Relaxed surfaces of Zn2TeSe (R3m)

Miller indices refer to the conventional cell with roughly a = 4.2 Å, c = 20.6 Å. A slab's termination, or an adsorbate's site, needn't be the most stable one. Unless it was free, the lattice is the bulk crystal's, which may come from another functional.

A (11-20) slab (7 Se, 7 Te and 14 Zn atoms), relaxed in r2SCAN+rVV10:
28
Lattice="7.1841 0 0 -2.3974 6.7767 0 0 0 26.7104" pbc="T T F"
Te 4.711 4.135 6.755
Se 2.352 0.825 7.176
Zn -2.134 6.537 7.545
Zn 2.535 3.153 7.764
Zn 5.887 3.463 9.001
Te 5.82 0.86 9.171
Zn 0.942 6.758 9.234
Se 1.023 4.256 9.299
Te 4.639 4.226 11.21
Zn 7.131 0.051 11.271
Se 2.252 0.859 11.312
Zn 2.143 3.357 11.341
Te 5.821 0.845 13.355
Zn 5.907 3.438 13.355
Se 1.032 4.254 13.355
Zn 0.942 6.752 13.355
Zn 7.131 0.051 15.439
Se 2.252 0.859 15.398
Zn 2.143 3.357 15.37
Te 4.639 4.226 15.5
Se 1.023 4.256 17.411
Te 5.82 0.86 17.539
Zn 0.942 6.758 17.476
Zn 5.887 3.463 17.71
Zn 2.535 3.153 18.947
Zn -2.134 6.537 19.165
Se 2.352 0.825 19.535
Te 4.711 4.135 19.955

A (01-18) slab (7 Se, 7 Te and 14 Zn atoms), relaxed in r2SCAN+rVV10 with the first 12 atoms held:
28
Lattice="4.1501 0 0 0 11.7358 0 0 0 26.8813" pbc="T T F"
Zn 0 11.609 11.278
Te 2.075 4.327 11.353
Se 2.075 10.209 11.372
Zn 0 5.866 11.455
Te 0 1.392 13.427
Se 0 7.273 13.446
Zn 2.075 8.674 13.353
Zn 2.075 2.931 13.529
Zn 0 5.739 15.427
Se 2.075 4.338 15.52
Te 2.075 10.193 15.502
Zn 0 11.731 15.603
Te 2.075 10.202 6.925
Se 2.075 4.107 7.18
Zn 0 11.437 7.703
Zn 0 5.207 7.774
Zn 2.075 2.78 9.209
Zn 2.075 8.926 9.227
Te 0 7.323 9.271
Se 0 1.409 9.358
Se 0 1.514 17.49
Zn 2.075 2.896 17.571
Te 0 7.229 17.633
Zn 2.075 8.827 17.758
Zn 0 11.382 19.012
Zn 0 5.263 19.266
Se 2.075 10.336 19.664
Te 2.075 3.965 19.969
